Relaxed point defects in Sb2Cd2O7 (Fd-3m)

Each is one defect in a periodic cell, named by the atoms that it adds and removes. Nearby atoms may have rearranged, and its site needn't be the most stable one. Unless it was free, the lattice is the bulk crystal's, which may come from another functional.

One O vacancy (Cd16O55Sb16), relaxed in r2SCAN:
87
Lattice="0 10.2984 0 -10.2984 0 0 0 0 10.2984" pbc="T T T"
Cd -2.579 2.569 0.006
Cd -10.271 5.125 0.005
Sb -5.155 5.125 0.023
Sb -7.708 2.47 0.105
O -1.309 9.008 0.74
O -6.395 3.797 0.832
O -3.915 1.287 1.287
O -0.761 1.287 1.287
O -9.037 3.348 1.313
O -3.852 4.404 1.31
O -9.004 6.436 1.287
O -5.911 6.436 1.287
O -1.808 6.436 1.287
O -3.852 8.469 1.264
O -9.037 9.525 1.262
O -6.395 9.076 1.743
O -1.309 3.865 1.834
Sb -7.708 0.105 2.47
Cd -2.579 0.006 2.569
Cd -5.066 2.644 2.644
Sb -0.027 2.588 2.588
Cd -7.726 5.155 2.582
Sb -2.569 5.175 2.589
Cd -10.271 7.748 2.569
Sb -5.155 7.748 2.551
O -9.037 1.313 3.348
O -3.861 6.467 3.318
O -6.395 0.832 3.797
O -6.433 6.993 3.844
O -4.405 9.042 3.831
O -8.396 9.069 3.804
O -1.309 1.834 3.865
O -9.556 3.875 3.875
O -6.439 3.888 3.888
O -3.325 3.887 3.887
O -1.284 5.914 3.874
O -1.278 9.021 3.852
O -3.852 1.31 4.404
O -9.014 6.459 4.39
Cd -10.271 0.005 5.125
Sb -5.155 0.023 5.125
Cd -2.571 7.734 5.139
Sb -7.721 7.751 5.122
Cd -7.726 2.582 5.155
Sb -2.569 2.589 5.175
Sb -10.29 5.158 5.158
Cd -5.163 5.172 5.172
O -1.284 3.874 5.914
O -6.433 9.029 5.88
O -9.004 1.287 6.436
O -5.911 1.287 6.436
O -1.808 1.287 6.436
O -6.993 6.436 6.436
O -3.853 6.436 6.436
O -0.75 6.436 6.436
O -9.014 8.483 6.414
O -3.861 9.555 6.406
O -3.861 3.318 6.467
O -9.014 4.39 6.459
O -6.433 3.844 6.993
O -1.284 8.999 6.959
Cd -10.271 2.569 7.748
Sb -5.155 2.551 7.748
Cd -2.571 5.139 7.734
Sb -10.29 7.715 7.715
Cd -5.163 7.701 7.701
Cd -7.726 10.291 7.718
Sb -2.569 10.284 7.698
Sb -7.721 5.122 7.751
O -3.852 1.264 8.469
O -9.014 6.414 8.483
O -1.309 0.74 9.008
O -4.405 3.831 9.042
O -1.278 3.852 9.021
O -6.433 5.88 9.029
O -1.284 6.959 8.999
O -9.556 8.998 8.998
O -6.439 8.985 8.985
O -3.325 8.986 8.986
O -6.395 1.743 9.076
O -8.396 3.804 9.069
O -9.037 1.262 9.525
O -3.861 6.406 9.555
Cd -5.066 10.229 10.229
Cd -7.726 7.718 10.291
Sb -2.569 7.698 10.284
Sb -0.027 10.285 10.285
